Monoclinic MgSbTe2Cl from first principles

MgSbTe2Cl was derived from MgSbSe2I (C2/m; itself a constructed crystal) by replacing Se by Te, then replacing I by Cl.

How was it computed?
The geometry is from r2SCAN (VASP, 450 eV cutoff) under symmetry constraints. Single-point runs followed with G0W0@r2SCAN (VASP). Values from PBEsol (VASP) follow a separate relaxation.

Computing times, on virtual CPUs of a shared Intel Xeon server
Method | k-points | One run
r2SCAN (VASP) | 6×6×3 | 4.6 min on 2 CPUs
PBEsol (VASP) | 6×6×3 | 2.7 min on 1 CPU
mBEEF (VASP) | 6×6×3 | 4.8 min on 2 CPUs
DSH (VASP) | 4×4×2 | 5.1 min on 16 CPUs
HSE06 (VASP) | 4×4×2 | 4.3 min on 16 CPUs
G0W0@r2SCAN (VASP) | 4×4×1 | 39 min on 16 CPUs
evGW@r2SCAN (VASP) | 4×4×1 | 21 min on 16 CPUs
One run is the wall time to compute the 10-atom cell from scratch, at fixed geometry with those k-points, plus any analysis of its bands, orbitals and charges, which differs between methods. One run of DSH (VASP) leaves out the run for its permittivity.

The G0W0@r2SCAN gap is rough, as its basis and k-mesh aren't fully converged. Spin-orbit coupling is left out of the properties listed below, though the crystal holds Sb and Te.

Where are the atoms?
The crystal is monoclinic (C2/m). Its primitive cell in extended XYZ format, in Å:
10
Lattice="7.1973 -2.0383 0.4838 7.1973 2.0383 0.4838 0.4231 0 10.6593" pbc="T T T"
Mg 0 0 0
Mg 0.212 0 5.33
Te 1.602 0 8
Te 13.216 0 3.627
Te 5.653 0 10.386
Te 9.165 0 1.241
Sb 4.116 0 2.317
Sb 10.701 0 9.31
Cl 6.048 0 6.669
Cl 8.77 0 4.958

Sb has 5 Te at 2.82 to 3.35 Å.

What does the calculation predict?
Property | Method and value
Band gap (eV) | r2SCAN gives 1.55, G0W0@r2SCAN gives 2.15, PBEsol gives 1.20
Formation energy (eV/atom) | r2SCAN gives −0.809, PBEsol gives −0.687
Volume per atom (Å³) | r2SCAN gives 31.19, PBEsol gives 29.70
Bulk modulus (GPa) | r2SCAN gives 22, PBEsol gives 26
Harmonic-mean electron mass (m_e) | PBEsol gives 0.216
Harmonic-mean hole mass (m_e) | r2SCAN gives 0.45, PBEsol gives 0.48

In r2SCAN the valence edge is mainly Te p. evGW@r2SCAN tends to overestimate gaps. The self-consistent evGW@r2SCAN in the program VASP gives a band gap of 2.32 eV.

What is known of its stability?
At 0 K, PBEsol finds no imaginary vibration at the zone centre.